Relaxed structures from a DFT study of an ordered monolayer of the phosphonic acid C11H26NO3P (R-PO(OH)2 → RPO3H* + H*, R = 11-aminoundecyl, H* on a surface anion) on bare monoclinic HfO2(-111)

They can include metastable forms, forms that only their symmetry keeps from distorting, and reference structures, such as a clean host or a free molecule. Many lattices were held, and may come from another functional. Learned potentials proposed many of the starting structures, and made any amorphous part.

A slab (22 C, 52 H, 12 Hf, 2 N, 30 O and 2 P atoms), relaxed in rev-vdW-DF2 with the first 12 atoms held:
120
Lattice="6.2653 3.6776 0 -5.6051 3.6776 0 0 0 48" pbc="T T F"
O -3.946 3.174 1
O 4.985 4.093 1.448
O -1.22 4.177 1.553
Hf -2.428 2.306 1.904
O 2.559 4.306 1.949
O 1.771 1.988 2.135
Hf 3.791 2.556 2.16
Hf 0.645 3.773 2.445
Hf -5.026 3.994 2.425
O 0.221 5.776 2.943
O -0.571 2.208 3.154
O -3.358 3.061 3.492
O 3.73 2.891 4.132
O 1.032 3.853 4.506
O 0.228 0.257 4.739
Hf -0.125 5.706 5.067
O -1.389 4.094 5.236
Hf -0.285 2.249 5.267
O -2.226 1.67 5.53
Hf -3.336 3.48 5.486
Hf 2.786 3.775 5.761
O 1.777 1.817 6.007
O 1.636 5.595 6.301
O 4.485 2.896 6.639
O -0.282 2.592 7.308
O -3.016 3.594 7.671
O 2.401 3.631 7.873
Hf 1.413 1.697 8.104
O -5.403 3.771 8.482
Hf 1.954 5.628 8.483
O -0.026 5.034 8.614
Hf 4.492 3.261 8.688
Hf -1.25 3.43 8.941
O -2.292 1.551 9.085
O -2.482 5.339 9.427
O 0.487 2.545 9.761
H -2.5 5.35 10.408
H 0.487 1.891 10.523
O 1.756 5.828 10.63
O 4.955 3.034 10.779
O -1.637 3.604 11.047
P 0.726 6.684 11.461
H 2.994 5.368 11.614
O 0.653 0.749 11.652
P -1.719 2.965 12.426
O 3.683 5.323 12.362
H 0.112 1.768 12.504
O -0.338 2.572 13.036
H 0.222 4.93 13.041
H -3.44 4.361 13.085
C 0.616 5.955 13.124
H -1.876 5.07 13.444
C -2.459 4.141 13.539
H 1.655 5.843 13.477
H 4.378 3.256 13.753
H -0.445 0.516 14.015
C -0.178 6.847 14.088
C -2.619 3.762 15.014
H -3.149 2.798 15.117
H 1.193 1.257 15.268
H 2.68 2.171 15.439
H -1.629 3.623 15.485
C -0.144 6.483 15.579
C -3.397 4.884 15.704
H -0.618 5.504 15.772
H 0.904 6.387 15.921
H 3.718 4.017 15.982
H -1.022 1.201 16.104
C 4.755 3.919 16.364
C -3.506 4.803 17.223
H 0.371 2.413 17.302
H 1.907 3.262 17.417
H -4.036 3.88 17.524
H -2.494 4.731 17.669
C 1.375 2.356 17.765
C 4.705 3.802 17.889
H 3.002 5.123 18.06
H -1.708 2.259 18.181
H 4.174 2.88 18.187
H 5.73 3.708 18.296
C 4.015 5.026 18.501
H -0.447 3.784 19.202
C 1.226 2.424 19.283
H 1.117 4.577 19.338
H 0.657 1.549 19.647
C 0.533 3.716 19.714
H 2.223 2.354 19.76
C 3.892 5.03 20.026
H -4.034 2.739 20.072
H -2.456 3.505 20.218
H 3.316 4.146 20.354
H -1.371 1.247 20.484
C -3.041 2.627 20.551
H -1.299 5.277 20.989
C 0.322 3.87 21.219
H 0.281 6.03 21.181
H -0.284 3.032 21.608
C -0.35 5.201 21.556
H 1.292 3.795 21.745
H 0.776 0.456 22.063
C -3.208 2.682 22.071
H -3.231 4.844 22.256
H 2.446 5.501 22.405
H -2.22 2.556 22.556
H 3.475 3.237 22.602
C -3.852 3.981 22.558
H 5.067 3.899 23.02
C -0.645 5.418 23.04
C 4.336 3.11 23.284
H -1.32 4.627 23.411
H 0.289 5.315 23.625
C -4.055 4.02 24.072
H -4.781 3.241 24.359
N 1.034 1.647 24.506
H 1.826 2.304 24.583
H -3.095 3.747 24.567
N 3.83 3.25 24.662
H 3.627 4.235 24.858
H 4.554 2.97 25.331
H 0.642 1.573 25.447

A slab (22 C, 52 H, 12 Hf, 2 N, 30 O and 2 P atoms), relaxed in rev-vdW-DF2 with the first 12 atoms held:
120
Lattice="6.2653 3.6776 0 -5.6051 3.6776 0 0 0 48" pbc="T T F"
O -3.946 3.174 1
O 4.985 4.093 1.448
O -1.22 4.177 1.553
Hf -2.428 2.306 1.904
O 2.559 4.306 1.949
O 1.771 1.988 2.135
Hf 3.791 2.556 2.16
Hf 0.645 3.773 2.445
Hf -5.026 3.994 2.425
O 0.221 5.776 2.943
O -0.571 2.208 3.154
O -3.358 3.061 3.492
O 3.731 2.896 4.13
O 1.032 3.853 4.504
O 0.229 0.26 4.74
Hf -0.124 5.707 5.064
O -1.389 4.096 5.227
Hf -0.283 2.252 5.27
O -2.222 1.673 5.54
Hf -3.335 3.482 5.485
Hf 2.785 3.778 5.758
O 1.783 1.819 6.002
O 1.636 5.596 6.294
O 4.48 2.892 6.636
O -0.264 2.62 7.308
O -3.003 3.604 7.676
O 2.41 3.633 7.873
Hf 1.427 1.701 8.1
O -5.409 3.783 8.426
Hf 1.962 5.635 8.481
O -0.036 5.052 8.632
Hf 4.5 3.262 8.674
Hf -1.242 3.427 8.949
O -2.273 1.551 9.066
O -2.471 5.341 9.458
O 0.505 2.545 9.755
H -2.552 5.337 10.435
H 0.542 1.911 10.531
O 1.733 5.878 10.543
O 4.981 3.204 10.85
O -1.599 3.538 11.065
P 0.815 6.722 11.451
O 0.781 0.767 11.668
H 4.193 4.495 11.728
P -1.593 2.871 12.432
O 3.904 5.173 12.422
H 0.318 1.836 12.529
H 0.307 4.91 12.947
O -0.148 2.65 13.009
C 0.715 5.922 13.08
H -3.406 4.139 13.151
H 1.761 5.772 13.397
H -1.868 4.912 13.464
C -2.408 3.955 13.578
H 4.478 3.143 13.806
H -0.367 0.452 14.04
C -0.063 6.766 14.099
C -2.496 3.585 15.058
H -3.012 2.617 15.191
H 1.33 1.09 15.34
H 2.824 1.993 15.492
H -1.485 3.462 15.488
C 0.011 6.365 15.581
C -3.255 4.709 15.764
H -0.441 5.372 15.754
H 1.066 6.283 15.904
H 3.854 3.852 16.032
H -0.905 1.067 16.145
C 4.897 3.771 16.398
C -3.349 4.629 17.282
H 0.52 2.226 17.361
H 2.048 3.088 17.463
H -3.87 3.704 17.591
H -2.333 4.567 17.721
C 1.525 2.18 17.821
C 4.866 3.642 17.923
H 3.146 4.938 18.106
H -1.575 2.095 18.217
H 4.352 2.711 18.224
H 5.896 3.564 18.321
C 4.162 4.856 18.542
H -0.302 3.609 19.244
C 1.38 2.26 19.337
H 1.257 4.413 19.377
H 0.818 1.384 19.711
H 2.378 2.201 19.813
C 0.677 3.55 19.757
H -3.891 2.561 20.111
C 4.047 4.865 20.067
H -2.32 3.341 20.253
H 3.481 3.978 20.403
H -1.213 1.094 20.52
C -2.897 2.459 20.589
H -1.169 5.106 21.024
H 0.405 5.872 21.212
C 0.463 3.713 21.26
C -0.219 5.04 21.59
H -0.137 2.872 21.653
H 1.433 3.647 21.788
C -3.063 2.516 22.109
H -4.694 3.957 22.106
H -3.099 4.678 22.292
H 2.597 5.331 22.445
H -2.074 2.396 22.593
H 3.594 3.065 22.642
C -3.714 3.811 22.596
H 5.185 3.739 23.044
C -0.513 5.257 23.074
C 4.461 2.946 23.318
H -1.181 4.463 23.448
H 0.423 5.162 23.657
C -3.911 3.849 24.111
H -4.639 3.071 24.399
N 1.18 1.477 24.549
H 1.974 2.131 24.629
H -2.951 3.574 24.604
N 3.965 3.088 24.699
H 3.755 4.072 24.893
H 4.697 2.817 25.363
H 0.786 1.401 25.49

A slab (22 C, 52 H, 12 Hf, 2 N, 30 O and 2 P atoms), relaxed in rev-vdW-DF2 with the first 12 atoms held:
120
Lattice="6.2653 3.6776 0 -5.6051 3.6776 0 0 0 48" pbc="T T F"
O -3.946 3.174 1
O 4.985 4.093 1.448
O -1.22 4.177 1.553
Hf -2.428 2.306 1.904
O 2.559 4.306 1.949
O 1.771 1.988 2.135
Hf 3.791 2.556 2.16
Hf 0.645 3.773 2.445
Hf -5.026 3.994 2.425
O 0.221 5.776 2.943
O -0.571 2.208 3.154
O -3.358 3.061 3.492
O 3.726 2.881 4.13
O 1.029 3.846 4.504
O 0.23 0.262 4.734
Hf -0.123 5.707 5.061
Hf -0.284 2.247 5.28
O -1.384 4.096 5.255
O -2.228 1.676 5.528
Hf -3.336 3.487 5.483
Hf 2.786 3.772 5.753
O 1.776 1.814 6.024
O 1.638 5.596 6.28
O 4.5 2.925 6.625
O -0.282 2.568 7.333
O -3.02 3.604 7.679
O 2.407 3.616 7.854
Hf 1.409 1.694 8.138
Hf 1.961 5.606 8.448
O -5.392 3.759 8.489
O -0.068 5.048 8.567
Hf 4.506 3.252 8.667
Hf -1.278 3.439 8.942
O -2.274 1.538 9.042
O -2.481 5.381 9.475
O 0.485 2.607 9.758
H -2.531 5.243 10.448
O 1.715 5.617 10.511
H 0.65 2.678 10.723
O 5.066 3.143 10.859
O -1.697 3.546 11.034
P 0.873 6.502 11.433
O -4.565 4.141 11.649
H 4.313 4.371 11.708
H 0.576 1.294 12.112
P -1.453 2.763 12.339
O 4.006 5.076 12.363
O 0.043 2.524 12.57
H 0.294 4.734 12.93
C 0.793 5.707 13.041
H 1.849 5.459 13.254
H -3.242 3.806 13.484
C -2.176 3.662 13.718
H -1.727 4.669 13.723
H 4.724 3.045 14.006
H -0.001 0.2 14.188
C 0.198 6.549 14.176
H -2.448 1.965 15.041
C -1.988 2.971 15.072
H -0.911 2.808 15.265
H -0.044 4.879 15.538
C 0.41 5.886 15.539
H 1.492 5.719 15.697
H -3.678 3.942 16.017
C -2.602 3.782 16.215
H -2.153 4.792 16.234
H 4.37 3.206 16.537
H -0.344 0.354 16.706
C -0.153 6.705 16.701
H -2.891 2.115 17.567
C -2.423 3.119 17.579
H -1.343 2.94 17.76
H -0.415 5.038 18.054
C 0.051 6.04 18.062
H 1.131 5.861 18.225
H -4.077 4.112 18.563
C -2.999 3.937 18.735
H -2.533 4.94 18.745
H 4.013 3.354 19.067
H -0.702 0.501 19.24
C 5.095 3.175 19.229
H -3.266 2.264 20.082
C -2.799 3.269 20.094
H -1.716 3.088 20.255
H -0.773 5.179 20.574
C -0.305 6.181 20.587
H 0.774 6 20.748
H -4.436 4.249 21.121
C -3.354 4.073 21.27
H -2.889 5.075 21.286
H 3.657 3.488 21.598
C 4.74 3.312 21.757
H 5.205 4.317 21.769
H -3.592 2.376 22.591
C -3.126 3.381 22.613
H -2.04 3.198 22.745
H -1.11 5.308 23.095
C -0.655 6.316 23.113
H 0.426 6.149 23.275
H 0.863 0.644 23.707
H 2.404 1.485 23.845
C -3.655 4.156 23.82
H 3.284 3.585 24.137
C 4.372 3.438 24.279
H 4.817 4.453 24.29
C -3.373 3.429 25.134
H 2.445 6.093 25.094
H -2.283 3.272 25.248
C 4.605 2.774 25.631
H -1.43 5.435 25.62
H 0.092 6.32 25.782
H 0.625 0.668 26.247
C -3.893 4.149 26.372
H 2.193 1.459 26.472
N 3.947 3.532 26.704
H 4.306 4.491 26.748
H 2.244 6.118 27.523
H 4.132 3.105 27.615
N -3.572 3.36 27.571
H -3.916 3.819 28.416

A slab (11 C, 26 H, 12 Hf, 1 N, 27 O and 1 P atoms), relaxed in rev-vdW-DF2 with the first 12 atoms held:
78
Lattice="6.2653 3.6776 0 -5.6051 3.6776 0 0 0 48" pbc="T T F"
O -3.946 3.174 1
O 4.985 4.093 1.448
O -1.22 4.177 1.553
Hf -2.428 2.306 1.904
O 2.559 4.306 1.949
O 1.771 1.988 2.135
Hf 3.791 2.556 2.16
Hf 0.645 3.773 2.445
Hf -5.026 3.994 2.425
O 0.221 5.776 2.943
O -0.571 2.208 3.154
O -3.358 3.061 3.492
O 3.72 2.886 4.122
O 1.029 3.828 4.504
O 0.244 0.28 4.739
Hf -0.122 5.709 5.05
Hf -0.279 2.253 5.302
O -1.38 4.099 5.263
O -2.221 1.677 5.511
Hf -3.334 3.479 5.485
Hf 2.785 3.79 5.742
O 1.803 1.814 6.078
O 1.629 5.596 6.253
O 4.495 2.941 6.582
O -0.288 2.595 7.367
O -2.994 3.439 7.684
O 2.483 3.741 7.883
Hf 1.46 1.651 8.161
O -5.405 3.774 8.446
O -0.028 5.084 8.41
Hf 1.923 5.666 8.475
Hf 4.449 3.185 8.626
Hf -1.198 3.578 8.955
O -2.403 5.317 9.22
O -2.303 1.646 9.443
O 0.468 2.486 9.78
H 3.964 5.094 10.4
O 1.526 5.439 10.526
H 0.779 2.835 10.634
O 4.978 3.132 10.677
O -0.708 4.283 11.072
P 0.124 5.573 11.235
H -4.733 3.994 12.005
C 0.504 5.993 12.945
H -3.685 2.962 12.97
C -4.687 3.428 12.953
H 1.946 2.267 13.065
H -0.438 6.341 13.401
H 0.831 5.098 13.498
H -0.19 1.272 14.009
C 0.786 0.756 14.096
C 1.913 1.791 14.066
H 3.045 4.317 14.128
H -2.719 4.951 14.178
H 0.826 3.416 14.985
C 1.78 2.875 15.135
H -4.833 3.916 15.074
C 2.942 3.87 15.138
H -2.214 2.743 15.15
H 3.889 3.334 15.336
H 1.848 5.538 15.986
H 1.701 2.401 16.133
H -1.204 4.835 16.103
C -2.298 2.29 16.158
C 2.793 4.989 16.169
H -1.362 1.725 16.322
H -3.368 3.943 17.06
C -1.253 4.403 17.119
C -2.41 3.406 17.198
H 2.701 4.541 17.179
H -0.296 3.866 17.271
N -0.279 6.523 17.902
H 3.289 2.388 17.993
H 0.638 6.08 18.013
C -1.352 5.543 18.127
H -2.45 2.96 18.213
H 5.279 3.603 18.588
H -1.361 5.118 19.154

A slab (11 C, 26 H, 12 Hf, 1 N, 27 O and 1 P atoms), relaxed in rev-vdW-DF2 with the first 12 atoms held:
78
Lattice="6.2653 3.6776 0 -5.6051 3.6776 0 0 0 48" pbc="T T F"
O -3.946 3.174 1
O 4.985 4.093 1.448
O -1.22 4.177 1.553
Hf -2.428 2.306 1.904
O 2.559 4.306 1.949
O 1.771 1.988 2.135
Hf 3.791 2.556 2.16
Hf 0.645 3.773 2.445
Hf -5.026 3.994 2.425
O 0.221 5.776 2.943
O -0.571 2.208 3.154
O -3.358 3.061 3.492
O 3.727 2.889 4.136
O 1.035 3.854 4.506
O 0.224 0.251 4.746
Hf -0.127 5.701 5.056
O -1.39 4.092 5.227
Hf -0.285 2.249 5.273
O -2.226 1.668 5.531
Hf -3.334 3.486 5.483
Hf 2.79 3.757 5.777
O 1.77 1.814 6.005
O 1.633 5.582 6.299
O 4.481 2.871 6.643
O -0.223 2.651 7.313
O -3.044 3.674 7.662
O 2.37 3.564 7.913
Hf 1.408 1.693 8.145
Hf 1.932 5.619 8.433
O -2.229 1.561 8.589
O -5.411 3.758 8.617
Hf 4.473 3.238 8.688
O -0.054 5.054 8.716
Hf -1.286 3.388 8.938
O -2.477 5.232 9.547
O 0.492 2.557 9.835
H 3.036 1.854 10.475
O 2.125 5.411 10.495
H 0.239 2.054 10.632
O 4.123 3.807 10.766
O -1.854 2.745 10.915
P 3.503 5.181 11.178
H 0.358 4.832 12.381
H 2.161 3.231 12.903
C 3.254 5.12 12.957
H -3.206 2.478 13.282
H -2.115 4.553 13.397
C 0.735 4.797 13.419
H 4.234 4.83 13.378
C 2.142 4.188 13.458
H 0.789 5.85 13.762
H -0.302 2.98 13.991
C -0.232 4.034 14.324
H -4.386 4.364 14.441
C -1.634 4.636 14.392
H 2.376 3.928 14.507
H -1.56 5.72 14.606
H -2.498 2.872 15.308
H 0.192 3.999 15.349
C -2.512 3.967 15.454
H 5.16 4.255 15.502
C -3.96 4.456 15.462
H 1.619 1.86 15.695
H 1.391 6.303 16.162
C -4.849 3.695 16.447
C -0.671 0.559 16.522
H -2.063 4.132 16.453
H 2.878 4.21 16.558
H -0.645 1.614 16.857
H -1.001 6.07 17.061
C 4.685 3.427 17.446
H -4.394 3.725 17.457
C 3.286 4.024 17.577
H 2.21 2.298 17.932
H 3.357 5.012 18.065
N 2.428 3.176 18.41
H 5.133 3.349 18.453
H 1.538 3.636 18.617

A slab (11 C, 26 H, 12 Hf, 1 N, 27 O and 1 P atoms), relaxed in rev-vdW-DF2 with the first 12 atoms held:
78
Lattice="6.2653 3.6776 0 -5.6051 3.6776 0 0 0 48" pbc="T T F"
O -3.946 3.174 1
O 4.985 4.093 1.448
O -1.22 4.177 1.553
Hf -2.428 2.306 1.904
O 2.559 4.306 1.949
O 1.771 1.988 2.135
Hf 3.791 2.556 2.16
Hf 0.645 3.773 2.445
Hf -5.026 3.994 2.425
O 0.221 5.776 2.943
O -0.571 2.208 3.154
O -3.358 3.061 3.492
O 3.72 2.885 4.123
O 1.028 3.829 4.504
O 0.244 0.278 4.739
Hf -0.123 5.708 5.052
Hf -0.279 2.251 5.298
O -1.381 4.098 5.267
O -2.221 1.675 5.506
Hf -3.334 3.475 5.485
Hf 2.785 3.791 5.744
O 1.805 1.811 6.074
O 1.627 5.595 6.256
O 4.496 2.944 6.587
O -0.288 2.587 7.36
O -3 3.429 7.686
O 2.484 3.743 7.884
Hf 1.459 1.645 8.154
O -0.028 5.083 8.41
O -5.406 3.768 8.457
Hf 1.917 5.661 8.488
Hf 4.448 3.184 8.631
Hf -1.204 3.572 8.944
O -2.405 5.32 9.207
O -2.308 1.641 9.454
O 0.469 2.481 9.764
H 3.966 5.097 10.412
H 0.777 2.793 10.632
O 1.51 5.432 10.556
O 4.973 3.121 10.704
O -0.749 4.26 11.012
P 0.093 5.537 11.236
H 1.481 3.133 12.634
C 0.359 5.757 13.012
H 1.338 6.252 13.136
H -0.412 6.478 13.338
H -0.706 3.987 13.622
H -3.265 4.429 13.591
C 1.381 3.452 13.69
C 0.256 4.477 13.847
H 2.352 3.91 13.961
H 0.152 1.77 14.257
H -2.591 2.16 14.636
C 1.104 2.236 14.577
C -3.407 4.849 14.607
H 0.215 4.772 14.911
H -2.442 5.318 14.879
H -4.729 3.316 15.366
C -2.709 2.599 15.648
H 0.927 2.591 15.614
C -3.731 3.733 15.603
H 4.358 3.62 15.721
H -1.719 3.007 15.923
H 2.185 4.763 16.365
H -3.816 4.168 16.618
C 3.172 5.181 16.643
C 4.192 4.045 16.732
H -0.683 5.043 16.762
H -1.095 0.774 17.052
H 2.787 2.514 17.36
H 3.047 5.638 17.642
C 3.76 2.928 17.683
C -0.835 5.466 17.77
H 0.149 5.874 18.091
N -1.333 4.381 18.629
H 3.598 3.351 18.695
H -0.662 3.61 18.659
H -1.441 4.713 19.592
